Relaxed structures from a DFT study of these cases:
- Mo(CO)6 adsorbed on a full inhibitor layer of 1,2,4-triazole (bound by triazole + OH* → C2H2N3* + H2O; 2.7 per nm²) on amorphous Al2O3 with 7.2 OH per nm²
- the reaction Mo(CO)6 → Mo(CO)5* + CO at a full inhibitor layer of 1,2,4-triazole (bound by triazole + OH* → C2H2N3* + H2O; 2.7 per nm²) on amorphous Al2O3 with 7.2 OH per nm²
- the reaction [C2H2N3]* + Mo(CO)6 → [C2H2N3]Mo(CO)5* + CO at a full inhibitor layer of 1,2,4-triazole (bound by triazole + OH* → C2H2N3* + H2O; 2.7 per nm²) on amorphous Al2O3 with 7.2 OH per nm²
- Mo(CO)6 adsorbed on a full inhibitor layer of 1,2,4-triazole (bound by triazole + OH* → C2H2N3* + H2O; 2.7 per nm²), less one molecule per cell, on amorphous Al2O3 with 7.2 OH per nm²
- the reaction Mo(CO)6 → Mo(CO)5* + CO at a full inhibitor layer of 1,2,4-triazole (bound by triazole + OH* → C2H2N3* + H2O; 2.7 per nm²), less one molecule per cell, on amorphous Al2O3 with 7.2 OH per nm²
- the reaction [C2H2N3]* + Mo(CO)6 → [C2H2N3]Mo(CO)5* + CO at a full inhibitor layer of 1,2,4-triazole (bound by triazole + OH* → C2H2N3* + H2O; 2.7 per nm²), less one molecule per cell, on amorphous Al2O3 with 7.2 OH per nm²

They can include metastable forms and reference structures, such as a clean host or a free molecule. Learned potentials proposed many of the starting structures, and made any amorphous part.

A slab (Al36C9H16MoN6O64), relaxed in r2SCAN+rVV10 with the first 52 atoms held:
132
Lattice="10.3634 0 0 -0.0736 10.699 0 0 0 30" pbc="T T F"
H 0.559 4.656 6
H 9.607 0.713 6.199
H 5.632 10.403 6.731
O 0.467 5.129 6.829
O 9.748 10.666 6.761
H 9.216 6.821 7.071
O 5.081 10.394 7.52
H 5.85 3.325 7.611
H 1.074 0.032 7.696
O 8.667 6.339 7.703
O 9.895 2.857 7.856
O 7.309 9.059 7.923
O 7.394 1.112 8.008
O 5.21 2.731 8.013
O 2.407 3.369 8.13
Al 9.449 4.684 8.081
Al 1.776 5.05 8.104
O 2.843 6.349 8.106
Al 8.641 10.293 8.097
O 1.708 0.529 8.281
Al 1.059 2.227 8.485
Al 5.694 1.061 8.626
O 7.882 4.029 8.639
O 9.609 8.793 8.656
Al 8.473 2.212 8.85
Al 5.698 9.097 8.78
Al 8.071 7.672 8.858
O 3.776 9.044 9.201
Al 3.864 3.176 9.336
O 0.419 4.942 9.326
O 9.387 0.712 9.424
Al 3.141 7.388 9.432
O 4.031 1.361 9.509
O 6.329 7.542 9.528
Al 2.936 10.63 9.5
O 5.972 10.427 9.972
Al 6.879 4.149 10.114
O 0.801 2.328 10.245
O 5.134 4.168 10.174
Al 10.305 8.272 10.16
O 1.593 7.613 10.329
O 9.011 7.104 10.36
O 7.605 2.534 10.503
O 2.728 4.054 10.619
Al 0.226 0.58 10.739
O 4.096 6.629 10.674
Al 0.954 4.024 10.781
O 1.936 10.629 10.955
O 7.274 5.504 11.122
Al 5.875 6.843 11.183
O 9.971 9.604 11.252
Al 4.009 4.947 11.604
Al 5.887 10.125 11.635
Al 8.883 5.927 11.689
O 10.086 4.593 11.948
Al 8.003 1.82 12.097
Al 1.999 7.297 12.106
O 6.384 8.439 12.145
O 9.719 1.299 12.194
O 4.393 10.553 12.48
O 6.892 0.538 12.584
O 2.488 5.659 12.582
O 5.243 5.976 12.622
Al 2.561 10.428 12.715
O 4.484 3.607 12.803
O 0.299 7.512 12.752
Al 10.092 9.201 12.919
O 2.76 8.555 13.083
O 7.59 3.117 13.178
O 2.298 1.492 13.285
O 8.679 6.014 13.488
O 0.889 10.284 13.557
Al 0.377 1.272 13.696
Al 3.514 2.569 13.828
Al 6.006 3.367 13.799
Al 9.787 4.421 13.81
Al 7.055 8.491 13.807
Al 5.361 0.242 14.027
O 8.788 8.843 14.039
O 0.164 2.909 14.286
Al 2.334 5.379 14.326
Al 5.164 6.153 14.33
O 5.091 1.922 14.489
Al 10.069 7.064 14.515
O 0.641 5.543 14.566
O 6.55 9.906 14.745
O 6.535 7.148 14.773
O 3.778 10.136 14.849
O 2.833 3.791 14.935
O 6.085 4.741 14.926
O 3.534 6.593 14.878
O 9.328 0.895 14.956
Al 2.896 8.381 14.958
Al 7.698 5.686 15.065
O 8.721 4.248 15.319
O 1.052 8.089 15.271
Al 8.161 10.33 15.512
Al 9.291 2.601 15.653
H 2.253 3.375 15.717
H 3.737 10.281 15.81
O 8.918 6.775 15.905
H 0.881 8.306 16.201
H 8.71 7.64 16.361
N 7.307 0.867 16.73
O 3.272 8.666 16.666
O 8.701 9.179 16.719
N 7.72 2.165 16.754
N 1.597 2.619 16.869
N 0.257 2.427 17.063
H 3.113 7.998 17.333
C 6.186 0.823 17.445
C 6.813 2.814 17.489
H 8.562 9.375 17.646
H 5.56 10.605 17.595
H 6.881 3.872 17.687
C 2.202 1.979 17.856
N 5.841 2.018 17.942
H 3.277 1.969 17.988
C 0.14 1.679 18.155
O 0.76 8.14 18.367
H 9.554 1.359 18.554
N 1.327 1.362 18.681
C 1.038 9.025 19.056
O 4.591 9.824 19.659
C 3.504 10.137 19.855
Mo 1.554 10.504 20.325
C 9.963 10.674 20.896
O 8.941 0.004 21.234
C 2.204 1.283 21.654
C 1.765 9.151 21.753
O 2.533 2.066 22.417
O 1.887 8.352 22.572
